Relaxed structures from a DFT study of W at the Σ9 (114)[1-10] symmetric tilt grain boundary in fcc Rh

They can include metastable forms and reference structures, such as a clean host or a free molecule. Learned potentials proposed many of the starting structures, and made any amorphous part.

A periodic cell (Rh215W), relaxed in r2SCAN with the first 32 atoms held:
216
Lattice="10.7498 0 0 5.3749 11.4019 0 0 0 24.5042" pbc="T T T"
Rh 3.359 2.843 0.064
Rh 6.047 2.843 0.064
Rh 8.734 2.843 0.064
Rh 11.422 2.843 0.064
Rh 6.047 10.683 0.658
Rh 8.734 10.683 0.658
Rh 11.422 10.683 0.658
Rh 14.109 10.683 0.658
Rh 3.359 6.33 1.08
Rh 6.047 6.33 1.08
Rh 8.734 6.33 1.08
Rh 11.422 6.33 1.08
Rh 2.016 1.375 1.727
Rh 4.703 1.375 1.727
Rh 7.39 1.375 1.727
Rh 10.078 1.375 1.727
Rh 3.359 7.076 22.777
Rh 6.047 7.076 22.777
Rh 8.734 7.076 22.777
Rh 11.422 7.076 22.777
Rh 2.016 0.629 23.424
Rh 4.703 0.629 23.424
Rh 7.39 0.629 23.424
Rh 10.078 0.629 23.424
Rh 4.703 4.982 23.847
Rh 7.39 4.982 23.847
Rh 10.078 4.982 23.847
Rh 12.766 4.982 23.847
Rh 4.703 8.544 24.44
Rh 7.39 8.544 24.44
Rh 10.078 8.544 24.44
Rh 12.766 8.544 24.44
Rh 2.014 4.123 2.225
Rh 4.701 4.126 2.232
Rh 7.39 4.125 2.233
Rh 10.077 4.123 2.225
Rh 6.046 8.626 2.237
Rh 8.734 8.626 2.238
Rh 11.421 8.626 2.238
Rh 14.107 8.626 2.238
Rh 6.047 11.065 3.196
Rh 8.734 11.065 3.197
Rh 11.422 11.065 3.196
Rh 14.109 11.065 3.196
Rh 4.704 6.627 3.373
Rh 7.39 6.627 3.373
Rh 10.078 6.625 3.373
Rh 12.765 6.625 3.373
Rh 3.358 2.272 3.845
Rh 6.046 2.273 3.848
Rh 8.735 2.272 3.844
Rh 11.421 2.272 3.845
Rh 4.703 9.169 4.439
Rh 7.39 9.169 4.438
Rh 10.077 9.169 4.441
Rh 12.765 9.169 4.441
Rh 3.36 4.732 4.651
Rh 6.046 4.734 4.656
Rh 8.732 4.732 4.651
Rh 11.421 4.731 4.651
Rh 2.015 0.388 5.323
Rh 4.703 0.388 5.324
Rh 7.391 0.388 5.324
Rh 10.079 0.388 5.323
Rh 6.047 7.232 5.627
Rh 8.734 7.231 5.626
Rh 11.422 7.227 5.627
Rh 14.109 7.231 5.626
Rh 2.015 2.858 6.133
Rh 4.704 2.863 6.127
Rh 7.39 2.863 6.127
Rh 10.078 2.858 6.132
Rh 6.047 9.884 6.618
Rh 8.733 9.887 6.618
Rh 11.421 9.889 6.619
Rh 14.11 9.887 6.618
Rh 4.702 5.335 6.934
Rh 7.39 5.335 6.934
Rh 10.073 5.323 6.922
Rh 12.77 5.323 6.922
Rh 0.672 0.989 7.597
Rh 3.358 0.993 7.594
Rh 6.047 0.994 7.59
Rh 8.736 0.993 7.595
Rh 4.701 7.946 7.808
Rh 7.393 7.946 7.808
Rh 10.08 7.948 7.804
Rh 12.763 7.948 7.805
Rh 3.355 3.458 8.409
Rh 6.047 3.451 8.417
Rh 8.739 3.458 8.409
Rh 11.422 3.455 8.43
Rh 7.389 10.491 8.866
Rh 10.074 10.51 8.863
Rh 12.768 10.51 8.862
Rh 15.454 10.491 8.866
Rh 3.356 6.059 9.063
Rh 6.046 6.054 9.067
Rh 8.737 6.059 9.063
Rh 11.421 6.08 9.075
Rh 2.011 1.594 10.008
Rh 4.703 1.599 10.011
Rh 7.392 1.599 10.011
Rh 10.084 1.594 10.007
Rh 6.048 8.495 10.008
Rh 8.738 8.504 10.003
Rh 11.422 8.474 10.01
Rh 14.107 8.504 10.003
Rh 4.702 4.343 10.545
Rh 7.392 4.343 10.545
Rh 10.073 4.361 10.575
Rh 12.77 4.362 10.576
Rh 8.735 10.816 11.143
Rh 11.422 10.807 11.148
Rh 14.108 10.815 11.143
Rh 6.047 10.793 11.162
Rh 6.047 6.441 11.607
W 11.422 6.421 11.633
Rh 3.353 6.456 11.612
Rh 8.74 6.456 11.612
Rh 3.362 2.827 12.182
Rh 6.046 2.841 12.184
Rh 8.731 2.827 12.182
Rh 11.421 2.812 12.172
Rh 4.698 8.587 12.302
Rh 7.394 8.586 12.302
Rh 10.086 8.589 12.293
Rh 12.756 8.589 12.293
Rh 2.019 0.691 12.925
Rh 4.705 0.698 12.926
Rh 7.387 0.698 12.926
Rh 10.073 0.691 12.925
Rh 10.066 5.046 13.3
Rh 12.777 5.045 13.3
Rh 4.702 5.061 13.326
Rh 7.391 5.06 13.326
Rh 6.046 10.008 13.995
Rh 8.733 10.011 14.004
Rh 11.421 10.014 13.992
Rh 14.11 10.011 14.004
Rh 11.422 7.247 14.401
Rh 6.048 7.264 14.45
Rh 2.006 2.756 14.488
Rh 4.701 2.766 14.492
Rh 7.392 2.766 14.492
Rh 10.087 2.756 14.488
Rh 8.727 7.275 14.483
Rh 14.117 7.274 14.482
Rh 2.016 0.32 15.463
Rh 4.704 0.329 15.459
Rh 7.39 0.329 15.459
Rh 10.078 0.32 15.463
Rh 3.36 4.767 15.631
Rh 6.047 4.772 15.62
Rh 8.733 4.767 15.631
Rh 11.422 4.768 15.614
Rh 4.702 9.121 16.107
Rh 7.393 9.122 16.107
Rh 10.08 9.119 16.099
Rh 12.764 9.119 16.099
Rh 3.358 2.228 16.697
Rh 6.047 2.229 16.697
Rh 8.736 2.228 16.697
Rh 11.422 2.226 16.695
Rh 4.702 6.667 16.9
Rh 7.39 6.667 16.9
Rh 10.078 6.663 16.896
Rh 12.764 6.663 16.896
Rh 6.046 11.012 17.59
Rh 8.735 11.014 17.589
Rh 11.421 11.013 17.586
Rh 14.107 11.014 17.588
Rh 2.014 4.17 17.874
Rh 4.704 4.169 17.877
Rh 7.39 4.169 17.877
Rh 10.08 4.17 17.874
Rh 6.047 8.541 18.382
Rh 8.734 8.542 18.384
Rh 11.421 8.541 18.379
Rh 14.108 8.542 18.384
Rh 2.015 1.516 18.88
Rh 4.702 1.516 18.88
Rh 7.39 1.515 18.881
Rh 10.077 1.515 18.88
Rh 3.359 6.071 19.175
Rh 6.047 6.072 19.175
Rh 8.735 6.071 19.175
Rh 11.422 6.071 19.175
Rh 7.391 10.419 19.86
Rh 10.079 10.419 19.858
Rh 12.765 10.419 19.858
Rh 15.453 10.419 19.86
Rh 3.358 3.459 20.061
Rh 6.046 3.461 20.056
Rh 8.734 3.459 20.06
Rh 11.421 3.459 20.06
Rh 4.702 7.962 20.662
Rh 7.39 7.962 20.662
Rh 10.078 7.962 20.662
Rh 12.764 7.962 20.662
Rh 0.671 0.917 21.132
Rh 3.359 0.916 21.133
Rh 6.046 0.917 21.131
Rh 8.733 0.916 21.133
Rh 4.702 5.358 21.307
Rh 7.391 5.358 21.307
Rh 10.078 5.358 21.307
Rh 12.765 5.357 21.307
Rh 2.016 2.921 22.265
Rh 4.703 2.922 22.264
Rh 7.389 2.922 22.264
Rh 10.077 2.921 22.265
Rh 6.045 9.82 22.284
Rh 8.733 9.82 22.284
Rh 11.421 9.82 22.282
Rh 14.108 9.82 22.284

A periodic cell (Rh215W), relaxed in r2SCAN with the first 32 atoms held:
216
Lattice="10.7498 0 0 5.3749 11.4019 0 0 0 24.5042" pbc="T T T"
Rh 3.359 2.843 0.064
Rh 6.047 2.843 0.064
Rh 8.734 2.843 0.064
Rh 11.422 2.843 0.064
Rh 6.047 10.683 0.658
Rh 8.734 10.683 0.658
Rh 11.422 10.683 0.658
Rh 14.109 10.683 0.658
Rh 3.359 6.33 1.08
Rh 6.047 6.33 1.08
Rh 8.734 6.33 1.08
Rh 11.422 6.33 1.08
Rh 2.016 1.375 1.727
Rh 4.703 1.375 1.727
Rh 7.39 1.375 1.727
Rh 10.078 1.375 1.727
Rh 3.359 7.076 22.777
Rh 6.047 7.076 22.777
Rh 8.734 7.076 22.777
Rh 11.422 7.076 22.777
Rh 2.016 0.629 23.424
Rh 4.703 0.629 23.424
Rh 7.39 0.629 23.424
Rh 10.078 0.629 23.424
Rh 4.703 4.982 23.847
Rh 7.39 4.982 23.847
Rh 10.078 4.982 23.847
Rh 12.766 4.982 23.847
Rh 4.703 8.544 24.44
Rh 7.39 8.544 24.44
Rh 10.078 8.544 24.44
Rh 12.766 8.544 24.44
Rh 2.015 4.12 2.226
Rh 4.702 4.125 2.221
Rh 7.389 4.122 2.218
Rh 10.077 4.126 2.221
Rh 6.046 8.625 2.238
Rh 8.733 8.625 2.238
Rh 11.421 8.625 2.238
Rh 14.107 8.624 2.239
Rh 6.048 11.063 3.198
Rh 8.733 11.063 3.198
Rh 11.421 11.061 3.198
Rh 14.111 11.061 3.198
Rh 4.704 6.622 3.373
Rh 7.391 6.622 3.37
Rh 10.077 6.622 3.373
Rh 12.765 6.621 3.373
Rh 3.357 2.268 3.842
Rh 6.048 2.269 3.84
Rh 8.732 2.269 3.84
Rh 11.424 2.269 3.842
Rh 4.702 9.163 4.44
Rh 7.39 9.164 4.441
Rh 10.078 9.163 4.44
Rh 12.765 9.166 4.442
Rh 3.36 4.725 4.652
Rh 6.048 4.729 4.65
Rh 8.731 4.728 4.65
Rh 11.419 4.725 4.652
Rh 2.016 0.38 5.335
Rh 4.701 0.383 5.326
Rh 7.391 0.384 5.326
Rh 10.08 0.382 5.325
Rh 6.047 7.223 5.624
Rh 8.734 7.223 5.624
Rh 11.42 7.225 5.628
Rh 14.111 7.225 5.628
Rh 2.016 2.852 6.136
Rh 4.714 2.856 6.098
Rh 7.39 2.857 6.128
Rh 10.067 2.855 6.098
Rh 6.046 9.882 6.621
Rh 8.735 9.882 6.621
Rh 11.422 9.885 6.622
Rh 14.108 9.885 6.622
Rh 4.701 5.319 6.928
Rh 7.39 5.326 6.935
Rh 10.079 5.319 6.928
Rh 12.765 5.323 6.913
Rh 0.671 0.987 7.599
Rh 3.361 0.987 7.599
Rh 6.045 0.986 7.6
Rh 8.737 0.986 7.6
Rh 7.391 7.936 7.807
Rh 12.766 7.941 7.804
Rh 4.716 7.957 7.801
Rh 10.066 7.957 7.801
Rh 6.041 3.443 8.413
Rh 8.741 3.443 8.413
Rh 3.348 3.438 8.457
Rh 11.434 3.438 8.457
Rh 7.391 10.471 8.865
Rh 10.078 10.487 8.875
Rh 12.765 10.484 8.875
Rh 15.452 10.487 8.875
Rh 3.344 6.039 9.043
Rh 11.436 6.04 9.043
Rh 6.039 6.046 9.059
Rh 8.741 6.045 9.059
Rh 4.71 1.578 10.025
Rh 7.392 1.596 10.02
Rh 10.073 1.578 10.025
Rh 6.045 8.486 10.012
Rh 8.738 8.486 10.012
Rh 11.42 8.479 10.009
Rh 14.112 8.479 10.009
Rh 2.017 1.635 10.058
Rh 4.697 4.336 10.543
Rh 7.391 4.334 10.538
Rh 10.085 4.335 10.543
W 12.765 4.314 10.548
Rh 6.05 10.799 11.16
Rh 8.731 10.798 11.16
Rh 11.421 10.782 11.165
Rh 14.109 10.781 11.165
Rh 3.348 6.409 11.59
Rh 6.042 6.433 11.6
Rh 8.738 6.433 11.6
Rh 11.433 6.409 11.59
Rh 3.351 2.855 12.201
Rh 6.043 2.854 12.192
Rh 8.737 2.854 12.192
Rh 11.429 2.854 12.201
Rh 4.718 8.588 12.316
Rh 7.39 8.575 12.312
Rh 10.063 8.588 12.316
Rh 12.765 8.561 12.312
Rh 2.015 0.707 12.926
Rh 4.711 0.704 12.917
Rh 7.39 0.713 12.913
Rh 10.069 0.704 12.917
Rh 4.702 5.074 13.333
Rh 7.391 5.073 13.325
Rh 10.079 5.074 13.333
Rh 12.766 5.069 13.328
Rh 6.046 10.027 13.99
Rh 8.734 10.027 13.99
Rh 11.423 10.019 13.986
Rh 14.106 10.019 13.986
Rh 2.016 2.769 14.506
Rh 4.708 2.777 14.5
Rh 7.391 2.776 14.492
Rh 10.073 2.776 14.5
Rh 6.05 7.285 14.476
Rh 8.733 7.285 14.476
Rh 11.422 7.273 14.461
Rh 14.111 7.273 14.46
Rh 2.016 0.335 15.461
Rh 4.704 0.338 15.457
Rh 7.391 0.337 15.453
Rh 10.077 0.338 15.457
Rh 3.361 4.775 15.627
Rh 6.048 4.782 15.623
Rh 8.733 4.782 15.623
Rh 11.42 4.775 15.627
Rh 4.703 9.131 16.101
Rh 7.391 9.134 16.102
Rh 10.079 9.132 16.102
Rh 12.766 9.128 16.096
Rh 3.362 2.236 16.702
Rh 6.05 2.235 16.702
Rh 8.731 2.235 16.702
Rh 11.419 2.235 16.703
Rh 4.701 6.675 16.903
Rh 7.39 6.675 16.902
Rh 10.078 6.675 16.903
Rh 12.764 6.672 16.901
Rh 6.045 11.021 17.586
Rh 8.734 11.021 17.586
Rh 11.422 11.02 17.584
Rh 14.108 11.02 17.584
Rh 2.016 4.176 17.88
Rh 4.705 4.177 17.88
Rh 7.391 4.179 17.879
Rh 10.077 4.178 17.88
Rh 6.046 8.549 18.381
Rh 8.734 8.549 18.381
Rh 11.422 8.548 18.38
Rh 14.109 8.548 18.38
Rh 2.015 1.52 18.883
Rh 4.704 1.519 18.883
Rh 7.39 1.521 18.88
Rh 10.076 1.519 18.883
Rh 3.36 6.078 19.177
Rh 6.047 6.078 19.178
Rh 8.735 6.078 19.178
Rh 11.422 6.078 19.177
Rh 7.391 10.424 19.857
Rh 10.079 10.424 19.858
Rh 12.766 10.424 19.856
Rh 15.453 10.424 19.859
Rh 3.359 3.462 20.061
Rh 6.046 3.464 20.061
Rh 8.734 3.464 20.061
Rh 11.421 3.462 20.061
Rh 4.702 7.966 20.661
Rh 7.389 7.967 20.662
Rh 10.077 7.966 20.661
Rh 12.764 7.966 20.661
Rh 0.671 0.919 21.133
Rh 3.359 0.918 21.133
Rh 6.047 0.919 21.133
Rh 8.733 0.919 21.133
Rh 4.702 5.36 21.308
Rh 7.39 5.36 21.308
Rh 10.078 5.36 21.308
Rh 12.765 5.36 21.307
Rh 2.015 2.923 22.265
Rh 4.703 2.923 22.265
Rh 7.39 2.923 22.265
Rh 10.077 2.923 22.265
Rh 6.045 9.822 22.283
Rh 8.733 9.822 22.284
Rh 11.421 9.822 22.283
Rh 14.108 9.822 22.283

A periodic cell (Rh215W), relaxed in r2SCAN with the first 32 atoms held:
216
Lattice="10.7498 0 0 5.3749 11.4019 0 0 0 24.5042" pbc="T T T"
Rh 3.359 2.843 0.064
Rh 6.047 2.843 0.064
Rh 8.734 2.843 0.064
Rh 11.422 2.843 0.064
Rh 6.047 10.683 0.658
Rh 8.734 10.683 0.658
Rh 11.422 10.683 0.658
Rh 14.109 10.683 0.658
Rh 3.359 6.33 1.08
Rh 6.047 6.33 1.08
Rh 8.734 6.33 1.08
Rh 11.422 6.33 1.08
Rh 2.016 1.375 1.727
Rh 4.703 1.375 1.727
Rh 7.39 1.375 1.727
Rh 10.078 1.375 1.727
Rh 3.359 7.076 22.777
Rh 6.047 7.076 22.777
Rh 8.734 7.076 22.777
Rh 11.422 7.076 22.777
Rh 2.016 0.629 23.424
Rh 4.703 0.629 23.424
Rh 7.39 0.629 23.424
Rh 10.078 0.629 23.424
Rh 4.703 4.982 23.847
Rh 7.39 4.982 23.847
Rh 10.078 4.982 23.847
Rh 12.766 4.982 23.847
Rh 4.703 8.544 24.44
Rh 7.39 8.544 24.44
Rh 10.078 8.544 24.44
Rh 12.766 8.544 24.44
Rh 2.014 4.12 2.225
Rh 4.702 4.119 2.22
Rh 7.389 4.118 2.22
Rh 10.077 4.121 2.224
Rh 6.046 8.626 2.237
Rh 8.734 8.624 2.238
Rh 11.42 8.624 2.241
Rh 14.107 8.624 2.238
Rh 6.047 11.06 3.196
Rh 8.736 11.06 3.196
Rh 11.422 11.061 3.197
Rh 14.108 11.06 3.196
Rh 4.706 6.626 3.371
Rh 7.387 6.626 3.371
Rh 10.078 6.619 3.375
Rh 12.765 6.619 3.375
Rh 3.358 2.261 3.845
Rh 6.047 2.268 3.843
Rh 8.736 2.261 3.845
Rh 11.422 2.263 3.853
Rh 4.702 9.162 4.44
Rh 7.39 9.162 4.44
Rh 10.076 9.164 4.446
Rh 12.766 9.164 4.446
Rh 3.374 4.719 4.61
Rh 8.718 4.72 4.61
Rh 6.046 4.728 4.652
Rh 11.421 4.725 4.657
Rh 2.015 0.381 5.322
Rh 4.705 0.382 5.326
Rh 7.389 0.382 5.326
Rh 10.078 0.382 5.322
Rh 6.047 7.226 5.633
Rh 8.735 7.217 5.621
Rh 11.421 7.23 5.618
Rh 14.108 7.217 5.621
Rh 2.019 2.857 6.124
Rh 4.702 2.857 6.124
Rh 7.392 2.857 6.124
Rh 10.075 2.857 6.123
Rh 6.046 9.876 6.623
Rh 8.721 9.898 6.615
Rh 11.421 9.881 6.625
Rh 14.122 9.897 6.614
Rh 4.695 5.325 6.925
Rh 7.398 5.325 6.925
Rh 10.093 5.323 6.951
Rh 12.749 5.323 6.951
Rh 0.673 0.961 7.589
Rh 3.357 0.983 7.598
Rh 6.048 0.978 7.6
Rh 8.738 0.983 7.599
Rh 4.697 7.936 7.807
Rh 7.397 7.936 7.807
Rh 10.084 7.925 7.812
Rh 12.76 7.924 7.812
Rh 3.362 3.437 8.409
Rh 6.047 3.444 8.411
Rh 8.732 3.437 8.409
Rh 11.422 3.452 8.418
Rh 7.394 10.481 8.877
Rh 10.079 10.48 8.874
Rh 12.764 10.48 8.874
Rh 15.449 10.481 8.877
Rh 3.35 6.037 9.066
Rh 6.047 6.045 9.058
Rh 8.743 6.038 9.065
W 11.421 6.063 9.056
Rh 2.015 1.584 10.02
Rh 4.701 1.589 10.022
Rh 7.394 1.589 10.022
Rh 10.08 1.584 10.021
Rh 6.047 8.48 10.009
Rh 8.736 8.482 10.016
Rh 11.422 8.464 10.015
Rh 14.108 8.483 10.016
Rh 4.702 4.328 10.535
Rh 7.393 4.328 10.535
Rh 10.08 4.324 10.527
Rh 12.764 4.323 10.527
Rh 6.047 10.783 11.165
Rh 8.741 10.786 11.168
Rh 11.421 10.831 11.164
Rh 14.102 10.785 11.168
Rh 3.358 6.425 11.606
Rh 6.046 6.424 11.601
Rh 8.735 6.425 11.606
Rh 11.421 6.423 11.583
Rh 3.374 2.844 12.207
Rh 8.718 2.844 12.207
Rh 6.046 2.853 12.198
Rh 11.421 2.855 12.195
Rh 4.699 8.564 12.313
Rh 7.393 8.565 12.313
Rh 10.082 8.562 12.32
Rh 12.759 8.562 12.32
Rh 2.013 0.716 12.912
Rh 4.701 0.716 12.929
Rh 7.391 0.715 12.929
Rh 10.079 0.716 12.912
Rh 4.703 5.074 13.337
Rh 7.391 5.073 13.337
Rh 10.079 5.074 13.339
Rh 12.764 5.075 13.339
Rh 6.046 10.024 13.979
Rh 8.731 10.027 13.984
Rh 11.421 10.025 13.982
Rh 14.11 10.027 13.983
Rh 2.014 2.779 14.495
Rh 4.704 2.78 14.503
Rh 7.389 2.779 14.503
Rh 10.079 2.779 14.495
Rh 6.047 7.281 14.476
Rh 8.737 7.282 14.477
Rh 11.422 7.289 14.518
Rh 14.108 7.283 14.477
Rh 2.015 0.34 15.452
Rh 4.702 0.339 15.459
Rh 7.391 0.339 15.459
Rh 10.078 0.34 15.452
Rh 3.359 4.782 15.63
Rh 6.047 4.784 15.629
Rh 8.735 4.782 15.63
Rh 11.422 4.783 15.627
Rh 4.705 9.135 16.099
Rh 7.39 9.136 16.099
Rh 10.078 9.138 16.103
Rh 12.767 9.138 16.103
Rh 3.358 2.236 16.701
Rh 6.047 2.238 16.702
Rh 8.735 2.236 16.701
Rh 11.421 2.236 16.699
Rh 4.702 6.677 16.905
Rh 7.389 6.678 16.905
Rh 10.076 6.678 16.906
Rh 12.765 6.678 16.907
Rh 6.046 11.024 17.583
Rh 8.732 11.024 17.584
Rh 11.421 11.024 17.586
Rh 14.11 11.024 17.584
Rh 2.015 4.178 17.881
Rh 4.703 4.179 17.881
Rh 7.391 4.178 17.881
Rh 10.078 4.178 17.881
Rh 6.047 8.552 18.381
Rh 8.734 8.552 18.381
Rh 11.421 8.552 18.383
Rh 14.109 8.552 18.381
Rh 2.014 1.524 18.882
Rh 4.701 1.523 18.883
Rh 7.391 1.523 18.883
Rh 10.078 1.524 18.882
Rh 3.359 6.08 19.179
Rh 6.047 6.08 19.179
Rh 8.734 6.08 19.179
Rh 11.422 6.08 19.18
Rh 7.391 10.426 19.857
Rh 10.078 10.426 19.858
Rh 12.766 10.426 19.858
Rh 15.454 10.426 19.857
Rh 3.359 3.465 20.062
Rh 6.046 3.464 20.062
Rh 8.734 3.465 20.062
Rh 11.421 3.465 20.063
Rh 4.702 7.968 20.662
Rh 7.389 7.968 20.661
Rh 10.077 7.968 20.662
Rh 12.764 7.968 20.662
Rh 0.671 0.92 21.133
Rh 3.358 0.92 21.133
Rh 6.046 0.92 21.133
Rh 8.734 0.92 21.133
Rh 4.703 5.361 21.309
Rh 7.389 5.361 21.309
Rh 10.077 5.361 21.308
Rh 12.765 5.361 21.308
Rh 2.015 2.924 22.265
Rh 4.702 2.923 22.265
Rh 7.39 2.923 22.265
Rh 10.077 2.924 22.266
Rh 6.046 9.821 22.283
Rh 8.733 9.821 22.282
Rh 11.42 9.824 22.283
Rh 14.108 9.822 22.282

A slab (Rh215W, net moment 3.2 μB), relaxed in r2SCAN with the first 32 atoms held:
216
Lattice="10.7498 0 0 5.3749 11.4019 0 0 0 37.09" pbc="T T F"
Rh 3.36 7.096 17.914
Rh 6.048 7.096 17.914
Rh 8.735 7.096 17.914
Rh 11.423 7.096 17.914
Rh 2.017 0.627 18.522
Rh 4.704 0.627 18.522
Rh 7.391 0.627 18.522
Rh 10.079 0.627 18.522
Rh 4.704 5.004 19.015
Rh 7.391 5.004 19.015
Rh 10.079 5.004 19.015
Rh 12.767 5.004 19.015
Rh 4.704 8.548 19.587
Rh 7.391 8.548 19.587
Rh 10.079 8.548 19.587
Rh 12.767 8.548 19.587
Rh 3.36 2.859 19.709
Rh 6.048 2.859 19.709
Rh 8.735 2.859 19.709
Rh 11.423 2.859 19.709
Rh 6.048 10.693 20.263
Rh 8.735 10.693 20.263
Rh 11.423 10.693 20.263
Rh 14.11 10.693 20.263
Rh 3.36 6.315 20.772
Rh 6.048 6.315 20.772
Rh 8.735 6.315 20.772
Rh 11.423 6.315 20.772
Rh 2.017 1.376 21.355
Rh 4.704 1.376 21.355
Rh 7.391 1.376 21.355
Rh 10.079 1.376 21.355
Rh 8.745 5.934 6.5
Rh 11.414 5.934 6.501
Rh 3.361 5.962 6.465
Rh 6.048 5.962 6.465
Rh 8.743 3.247 7.381
Rh 11.416 3.245 7.381
Rh 3.375 3.291 7.354
Rh 6.034 3.29 7.354
Rh 4.704 7.894 7.679
Rh 7.388 7.892 7.692
Rh 10.079 7.878 7.702
Rh 12.77 7.893 7.692
Rh 2.02 0.873 7.975
Rh 4.705 0.887 7.966
Rh 7.39 0.873 7.974
Rh 10.079 0.896 7.963
W 4.705 5.304 8.477
Rh 7.366 5.341 8.58
Rh 10.08 5.331 8.585
Rh 12.794 5.341 8.58
Rh 6.051 9.925 8.902
Rh 8.733 9.911 8.897
Rh 11.426 9.91 8.897
Rh 14.109 9.925 8.902
Rh 2.023 2.859 9.565
Rh 4.705 2.869 9.55
Rh 7.387 2.859 9.565
Rh 10.08 2.865 9.575
Rh 6.031 7.296 9.881
Rh 8.731 7.319 9.898
Rh 11.429 7.319 9.898
Rh 14.128 7.296 9.88
Rh 2.019 0.314 10.424
Rh 4.705 0.279 10.427
Rh 7.391 0.314 10.424
Rh 10.079 0.309 10.421
Rh 3.37 4.782 10.798
Rh 6.04 4.782 10.798
Rh 8.732 4.779 10.806
Rh 11.428 4.779 10.806
Rh 4.705 9.206 11.21
Rh 7.401 9.223 11.235
Rh 10.08 9.202 11.229
Rh 12.759 9.223 11.235
Rh 3.367 2.227 11.744
Rh 6.042 2.227 11.744
Rh 8.731 2.226 11.75
Rh 11.428 2.226 11.751
Rh 4.705 6.692 12.119
Rh 7.387 6.694 12.113
Rh 10.079 6.692 12.114
Rh 12.772 6.693 12.113
Rh 6.047 11.082 12.637
Rh 8.734 11.08 12.639
Rh 11.425 11.08 12.639
Rh 14.112 11.082 12.637
Rh 2.011 4.146 13.049
Rh 4.705 4.149 13.034
Rh 7.399 4.146 13.049
Rh 10.08 4.15 13.036
Rh 6.049 8.592 13.501
Rh 8.736 8.589 13.51
Rh 11.423 8.589 13.51
Rh 14.11 8.592 13.501
Rh 2.018 1.559 13.975
Rh 4.704 1.556 13.968
Rh 7.39 1.559 13.975
Rh 10.079 1.56 13.971
Rh 3.36 6.079 14.348
Rh 6.048 6.079 14.348
Rh 8.735 6.083 14.348
Rh 11.422 6.082 14.348
Rh 7.391 10.46 14.949
Rh 10.08 10.46 14.949
Rh 12.768 10.459 14.949
Rh 15.455 10.46 14.944
Rh 3.361 3.476 15.218
Rh 6.047 3.475 15.218
Rh 8.734 3.478 15.215
Rh 11.425 3.478 15.215
Rh 4.704 7.989 15.782
Rh 7.392 7.988 15.784
Rh 10.079 7.989 15.786
Rh 12.766 7.987 15.784
Rh 0.673 0.944 16.233
Rh 3.361 0.945 16.233
Rh 6.048 0.945 16.233
Rh 8.736 0.943 16.233
Rh 4.704 5.37 16.477
Rh 7.391 5.37 16.478
Rh 10.079 5.37 16.478
Rh 12.766 5.37 16.478
Rh 2.015 2.935 17.415
Rh 4.705 2.935 17.415
Rh 7.394 2.935 17.415
Rh 10.079 2.935 17.409
Rh 6.047 9.837 17.384
Rh 8.735 9.838 17.384
Rh 11.422 9.838 17.384
Rh 14.11 9.837 17.384
Rh 2.016 4.139 21.919
Rh 4.703 4.139 21.918
Rh 7.391 4.139 21.918
Rh 10.078 4.138 21.916
Rh 6.048 8.629 21.876
Rh 8.735 8.629 21.876
Rh 11.423 8.629 21.876
Rh 14.11 8.629 21.876
Rh 6.047 11.062 22.809
Rh 8.735 11.062 22.809
Rh 11.422 11.062 22.809
Rh 14.109 11.062 22.809
Rh 4.704 6.648 23.067
Rh 7.391 6.648 23.067
Rh 10.079 6.648 23.067
Rh 12.766 6.648 23.067
Rh 3.36 2.279 23.474
Rh 6.048 2.279 23.473
Rh 8.735 2.279 23.473
Rh 11.422 2.279 23.473
Rh 4.704 9.17 24.077
Rh 7.391 9.17 24.077
Rh 10.079 9.17 24.077
Rh 12.766 9.17 24.077
Rh 3.361 4.753 24.35
Rh 6.048 4.753 24.35
Rh 11.423 4.753 24.35
Rh 8.735 4.753 24.35
Rh 2.016 0.363 24.935
Rh 4.704 0.363 24.935
Rh 7.391 0.363 24.935
Rh 10.079 0.363 24.935
Rh 6.048 7.27 25.34
Rh 8.735 7.27 25.34
Rh 11.422 7.27 25.34
Rh 14.11 7.27 25.341
Rh 2.016 2.875 25.753
Rh 4.704 2.875 25.753
Rh 7.391 2.875 25.753
Rh 10.079 2.875 25.753
Rh 6.047 9.843 26.273
Rh 8.735 9.843 26.273
Rh 11.422 9.843 26.273
Rh 14.11 9.843 26.273
Rh 4.704 5.375 26.63
Rh 7.391 5.375 26.63
Rh 10.078 5.375 26.63
Rh 12.766 5.375 26.63
Rh 0.673 0.959 27.148
Rh 3.36 0.959 27.148
Rh 6.048 0.959 27.148
Rh 8.735 0.959 27.148
Rh 4.703 7.888 27.569
Rh 7.39 7.888 27.569
Rh 10.078 7.888 27.569
Rh 12.765 7.888 27.569
Rh 3.36 3.464 27.984
Rh 6.047 3.464 27.984
Rh 8.735 3.464 27.984
Rh 11.422 3.464 27.984
Rh 7.392 10.46 28.474
Rh 10.079 10.46 28.474
Rh 12.767 10.46 28.474
Rh 15.454 10.46 28.474
Rh 3.36 6.038 28.925
Rh 6.048 6.038 28.925
Rh 8.735 6.038 28.925
Rh 11.423 6.038 28.925
Rh 2.017 1.624 29.427
Rh 4.705 1.624 29.427
Rh 7.392 1.624 29.427
Rh 10.079 1.624 29.427
Rh 6.048 8.569 29.725
Rh 8.736 8.569 29.725
Rh 11.423 8.569 29.725
Rh 14.11 8.569 29.725
Rh 2.017 4.142 30.102
Rh 4.704 4.143 30.102
Rh 7.391 4.142 30.102
Rh 10.079 4.142 30.102
Rh 6.048 11.108 30.589
Rh 8.735 11.108 30.589
Rh 11.423 11.108 30.589
Rh 14.11 11.108 30.589
